Relaxed structures: Pna21 ZnSiN2(010) on Fm-3m Ar(100)

1 cell of ZnSiN2(010) on 2 of Ar(100), with [100] along [001]; the film is strained by +3.1% and −1.0% in the plane and −0.4% along its normal. The learned potential PET-MAD placed the film on the substrate, for up to three pairs of terminations. DFT then relaxed up to 6 Å on each side of the interface, with the rest of the substrate held and the rest of the film rigid, and the same atoms of each slab alone.

The interface (14 Ar, 24 N, 12 Si and 12 Zn atoms), relaxed in r2SCAN+rVV10:
62
Lattice="3.6603 3.6603 0 -3.6603 3.6603 0 0 0 50.4" pbc="T T F"
Ar -0.056 3.652 7.198
Ar 3.604 3.652 7.198
Ar 1.801 1.823 9.938
Ar 1.801 5.484 9.938
Ar 0 0 12.666
Ar 0 3.66 12.666
Ar -1.83 1.83 15.254
Ar 1.83 1.83 15.254
Ar 0 0 17.843
Ar 0 3.66 17.843
Ar -1.782 1.884 20.518
Ar 1.857 1.875 20.528
Ar 0.105 3.848 23.125
Ar -3.621 3.653 23.222
N 1.722 2.021 25.7
Zn -0.64 4.305 25.986
N -1.125 2.375 26.115
Si 0.265 1.446 26.197
N -3.429 3.762 27.263
Si -2.233 2.46 27.435
Zn 1.999 3.1 27.378
N 0.596 4.606 27.605
N -1.251 2.782 28.864
Zn 0.151 1.238 29.039
Si -0.42 4.314 29.012
N -1.598 5.627 29.168
N 0.632 4.194 30.396
Zn -2.298 2.446 30.577
Si 1.942 3.013 30.552
N 3.475 3.833 30.726
N 1.642 2.007 31.957
Si 0.112 1.185 32.123
Zn -0.469 4.277 32.111
N -1.195 2.367 32.287
N -3.429 3.795 33.508
Si -2.251 2.483 33.668
Zn 1.975 3.063 33.68
N 0.584 4.614 33.833
N -1.245 2.784 35.068
Zn 0.145 1.232 35.222
Si -0.422 4.314 35.234
N -1.6 5.625 35.393
N 0.635 4.198 36.615
Zn -2.299 2.448 36.791
Si 1.941 3.015 36.777
N 3.471 3.836 36.944
N 1.642 2.007 38.175
Si 0.112 1.185 38.344
Zn -0.472 4.278 38.317
N -1.196 2.368 38.496
N -3.431 3.802 39.734
Si -2.25 2.49 39.877
Zn 1.981 3.075 39.85
N 0.577 4.617 40.027
N -1.238 2.781 41.283
Zn 0.172 1.272 41.518
Si -0.407 4.294 41.454
N -1.601 5.599 41.624
Si 2.093 3.281 42.682
N 0.703 4.209 42.774
Zn 1.173 6.129 42.895
N -0.109 0.181 43.192

The strained slab of Pna21 ZnSiN2(010) alone (24 N, 12 Si and 12 Zn atoms), relaxed in r2SCAN+rVV10:
48
Lattice="3.6603 3.6603 0 -3.6603 3.6603 0 0 0 30.72" pbc="T T F"
N 1.726 2.021 6.613
Zn -0.642 4.309 6.912
N -1.121 2.383 7.032
Si 0.267 1.451 7.111
N -3.426 3.768 8.179
Si -2.232 2.464 8.349
Zn 2.003 3.104 8.291
N 0.6 4.609 8.524
N -1.249 2.788 9.778
Si -0.416 4.319 9.93
Zn 0.153 1.245 9.951
N -1.595 5.63 10.077
N 0.639 4.2 11.311
Zn -2.296 2.452 11.489
Si 1.946 3.016 11.461
N 3.477 3.838 11.637
N 1.646 2.012 12.867
Si 0.116 1.19 13.033
Zn -0.465 4.282 13.02
N -1.191 2.372 13.196
N -3.425 3.8 14.417
Si -2.247 2.488 14.578
Zn 1.979 3.068 14.589
N 0.588 4.619 14.743
N -1.241 2.789 15.977
Zn 0.149 1.237 16.131
Si -0.418 4.319 16.143
N -1.596 5.63 16.302
N 0.639 4.203 17.525
Zn -2.295 2.453 17.7
Si 1.945 3.02 17.686
N 3.475 3.841 17.853
N 1.646 2.012 19.085
Zn -0.468 4.283 19.226
Si 0.116 1.19 19.254
N -1.192 2.373 19.406
N -3.427 3.807 20.644
Si -2.246 2.495 20.786
Zn 1.984 3.08 20.76
N 0.581 4.622 20.937
N -1.234 2.786 22.192
Zn 0.176 1.276 22.428
Si -0.403 4.299 22.363
N -1.597 5.604 22.533
Si 2.097 3.286 23.591
N 0.707 4.214 23.684
Zn 1.177 6.134 23.804
N -0.105 0.186 24.101

The interface (14 Ar, 24 N, 12 Si and 12 Zn atoms), relaxed in r2SCAN+rVV10:
62
Lattice="3.6603 3.6603 0 -3.6603 3.6603 0 0 0 50.4" pbc="T T F"
Ar -0.056 3.652 7.06
Ar 3.604 3.652 7.06
Ar 1.801 1.823 9.8
Ar 1.801 5.484 9.8
Ar 0 0 12.528
Ar 0 3.66 12.528
Ar -1.83 1.83 15.116
Ar 1.83 1.83 15.116
Ar 0 0 17.704
Ar 0 3.66 17.704
Ar 1.812 1.816 20.447
Ar 1.812 5.473 20.441
Ar 3.637 3.648 23.137
Ar -0.116 3.626 23.308
N 1.734 5.377 25.923
Zn -0.086 4.857 26.193
N 2.14 2.504 26.257
Si 2.658 4.102 26.361
N 0.308 0.679 27.442
Zn -1.953 2.845 27.547
Si 1.105 2.219 27.616
N -0.064 3.533 27.799
N -1.512 5.749 29.03
Zn 2.876 3.999 29.232
Si -0.183 4.582 29.188
N 1.349 5.41 29.342
N -0.482 3.574 30.589
Zn 1.059 2.181 30.739
Si -2.012 2.747 30.743
N -3.326 3.927 30.909
N 1.764 5.357 32.132
Si 2.942 4.046 32.293
Zn -0.153 4.625 32.304
N 2.117 2.516 32.458
N 0.288 0.686 33.693
Zn -1.983 2.794 33.846
Si 1.111 2.216 33.859
N -0.067 3.527 34.017
N -1.493 5.76 35.24
Zn 2.894 4.01 35.415
Si -0.186 4.578 35.402
N 1.344 5.399 35.569
N -0.486 3.57 36.8
Zn 1.063 2.179 36.953
Si -2.015 2.747 36.966
N -3.323 3.929 37.129
N 1.764 5.357 38.35
Si 2.945 4.045 38.513
Zn -0.151 4.632 38.511
N 2.118 2.516 38.665
N 0.282 0.685 39.917
Zn -1.97 2.818 40.019
Si 1.112 2.216 40.063
N -0.057 3.547 40.221
N -1.502 5.761 41.456
Si -0.185 4.591 41.63
Zn 2.848 3.986 41.704
N 1.356 5.387 41.805
Si -2.063 3.04 42.876
Zn 0.809 2.11 43.04
N -0.466 3.558 42.992
N -3.337 3.953 43.333

The strained slab of Pna21 ZnSiN2(010) alone (24 N, 12 Si and 12 Zn atoms), relaxed in r2SCAN+rVV10:
48
Lattice="3.6603 3.6603 0 -3.6603 3.6603 0 0 0 30.72" pbc="T T F"
N 1.733 5.375 6.656
Zn -0.084 4.863 6.939
N 2.141 2.505 6.994
Si 2.658 4.102 7.096
N 0.307 0.679 8.176
Zn -1.953 2.845 8.281
Si 1.105 2.218 8.35
N -0.064 3.531 8.534
N -1.513 5.749 9.764
Si -0.184 4.582 9.923
Zn 2.875 3.999 9.966
N 1.348 5.409 10.074
N -0.483 3.573 11.322
Zn 1.058 2.181 11.472
Si -2.013 2.747 11.476
N -3.326 3.927 11.641
N 1.763 5.357 12.864
Si 2.941 4.045 13.025
Zn -0.153 4.625 13.036
N 2.116 2.515 13.19
N 0.287 0.685 14.424
Si 1.11 2.215 14.59
Zn -1.983 2.794 14.578
N -0.068 3.527 14.749
N -1.494 5.76 15.972
Zn 2.893 4.01 16.147
Si -0.187 4.577 16.133
N 1.343 5.398 16.3
N -0.486 3.569 17.532
Zn 1.063 2.179 17.685
Si -2.016 2.747 17.698
N -3.323 3.929 17.861
N 1.763 5.357 19.082
Si 2.944 4.045 19.245
Zn -0.151 4.631 19.243
N 2.118 2.516 19.396
N 0.282 0.684 20.648
Si 1.111 2.216 20.794
Zn -1.97 2.818 20.75
N -0.057 3.546 20.953
N -1.502 5.76 22.188
Zn 2.848 3.986 22.436
Si -0.185 4.591 22.362
N 1.355 5.387 22.537
Si -2.063 3.039 23.608
N -0.466 3.558 23.724
Zn 0.808 2.11 23.771
N -3.337 3.952 24.064
